Relaxed surfaces of Zn3B2O6 (Pnnm)

Miller indices refer to the conventional cell with roughly a = 4.5 Å, b = 5.5 Å, c = 8.4 Å. A slab's termination, or an adsorbate's site, needn't be the most stable one. Unless it was free, the lattice is the bulk crystal's, which may come from another functional.

A (100) slab (12 B, 36 O and 18 Zn atoms), relaxed in r2SCAN+rVV10:
66
Lattice="5.4448 0 0 0 8.4002 0 0 0 29.772" pbc="T T F"
Zn 0.595 0 7.725
O 2.358 0 8.298
O 4.615 1.182 8.264
O 4.615 7.218 8.264
B 3.865 0 8.69
Zn 5.336 2.424 9.644
Zn 5.336 5.976 9.644
B 2.02 0 9.749
O 3.497 0 10.172
O 1.288 1.163 10.239
O 1.288 7.237 10.239
O 0.767 4.2 10.29
O 3.8 3.001 10.655
O 3.8 5.399 10.655
B 3.998 4.2 11.295
Zn 0.026 0 11.457
Zn 2.678 1.703 11.631
B 1.17 4.2 11.595
Zn 2.678 6.697 11.631
O 1.407 3.045 12.355
O 1.407 5.355 12.355
O 1.734 0 12.688
O 4.282 4.2 12.666
O 4.288 1.158 12.804
O 4.288 7.243 12.804
B 3.982 0 13.519
Zn 5.324 2.632 13.749
Zn 2.568 4.2 13.743
Zn 5.324 5.768 13.749
B 1.31 0 13.985
O 1.012 1.18 14.668
O 1.012 7.22 14.668
O 3.617 0 14.841
O 0.894 4.2 14.931
O 3.734 3.02 15.104
O 3.734 5.38 15.104
B 4.033 4.2 15.787
Zn 5.29 0 16.029
Zn 2.602 1.568 16.023
Zn 2.602 6.832 16.023
B 1.26 4.2 16.253
O 1.566 3.043 16.968
O 1.566 5.358 16.968
O 1.559 0 17.106
O 4.456 4.2 17.084
O 4.129 1.155 17.417
O 4.129 7.245 17.417
Zn 5.4 2.497 18.141
Zn 5.4 5.903 18.141
B 3.893 0 18.177
Zn 2.748 4.2 18.315
B 1.276 0 18.477
O 1.078 1.199 19.117
O 1.078 7.201 19.117
O 3.49 0 19.482
O 4.01 3.037 19.533
O 4.01 5.363 19.533
O 0.774 4.2 19.6
B 4.743 4.2 20.023
Zn 2.613 1.776 20.128
Zn 2.613 6.624 20.128
B 1.143 4.2 21.082
O 1.893 3.018 21.508
O 5.08 4.2 21.474
O 1.893 5.383 21.508
Zn 3.317 4.2 22.047

A (100) slab (20 B, 60 O and 30 Zn atoms), relaxed in r2SCAN+rVV10 with the first 42 atoms held:
110
Lattice="5.4448 0 0 0 8.4002 0 0 0 38.8189" pbc="T T F"
O 3.849 3.03 15.121
O 3.849 5.371 15.121
B 4.123 4.2 15.825
Zn 0 0 16.017
Zn 2.722 1.588 16.017
Zn 2.722 6.813 16.017
B 1.322 4.2 16.208
O 1.595 3.03 16.912
O 1.595 5.371 16.912
O 1.755 0 17.147
O 4.477 4.2 17.148
O 4.318 1.171 17.383
O 4.318 7.23 17.383
B 4.045 0 18.087
Zn 0 2.613 18.279
Zn 2.722 4.2 18.279
Zn 0 5.788 18.279
B 1.4 0 18.47
O 1.127 1.171 19.174
O 1.127 7.23 19.174
O 3.69 0 19.41
O 0.968 4.2 19.409
O 3.849 3.03 19.645
O 3.849 5.371 19.645
B 4.123 4.2 20.349
Zn 0 0 20.54
Zn 2.722 1.588 20.54
Zn 2.722 6.813 20.54
B 1.322 4.2 20.732
O 1.595 3.03 21.436
O 1.595 5.371 21.436
O 1.755 0 21.67
O 4.477 4.2 21.672
O 4.318 1.171 21.906
O 4.318 7.23 21.906
B 4.045 0 22.61
Zn 0 2.613 22.802
Zn 2.722 4.2 22.802
Zn 0 5.788 22.802
B 1.4 0 22.994
O 1.127 1.171 23.698
O 1.127 7.23 23.698
Zn 0.73 0 7.726
O 2.493 0 8.299
O 4.75 1.182 8.264
O 4.75 7.218 8.264
B 4 0 8.691
Zn 0.027 2.426 9.642
Zn 0.027 5.974 9.642
B 2.154 0 9.749
O 3.632 0 10.173
O 1.421 1.162 10.238
O 1.421 7.238 10.238
O 0.903 4.2 10.284
O 3.936 3.001 10.655
O 3.936 5.4 10.655
B 4.129 4.2 11.294
Zn 0.155 0 11.456
Zn 2.811 1.704 11.629
B 1.305 4.2 11.59
Zn 2.811 6.696 11.629
O 1.54 3.045 12.348
O 1.54 5.356 12.348
O 1.864 0 12.684
O 4.405 4.2 12.667
O 4.419 1.158 12.81
O 4.419 7.242 12.81
B 4.111 0 13.525
Zn 2.695 4.2 13.742
Zn 0.003 2.636 13.751
Zn 0.003 5.765 13.751
B 1.447 0 13.982
O 1.145 1.176 14.67
O 1.145 7.224 14.67
O 3.738 0 14.842
O 0.977 4.2 14.88
O 3.699 0 23.939
O 1.015 4.2 23.977
O 3.867 3.024 24.149
O 3.867 5.376 24.149
B 4.17 4.2 24.837
Zn 5.418 0 25.077
Zn 2.726 1.564 25.068
Zn 2.726 6.836 25.068
B 1.388 4.2 25.294
O 1.697 3.042 26.009
O 1.697 5.358 26.009
O 4.587 4.2 26.135
O 1.683 0 26.151
O 4.262 1.155 26.471
O 4.262 7.245 26.471
B 4.028 0 27.229
Zn 0.089 2.496 27.19
Zn 0.089 5.904 27.19
Zn 2.878 4.2 27.363
B 1.406 0 27.524
O 1.213 1.199 28.164
O 1.213 7.201 28.164
O 3.625 0 28.535
O 4.144 3.038 28.581
O 0.909 4.2 28.646
O 4.144 5.362 28.581
B 4.876 4.2 29.07
Zn 2.749 1.774 29.177
Zn 2.749 6.626 29.177
B 1.278 4.2 30.128
O 5.216 4.2 30.52
O 2.027 3.018 30.555
O 2.027 5.383 30.555
Zn 3.452 4.2 31.093
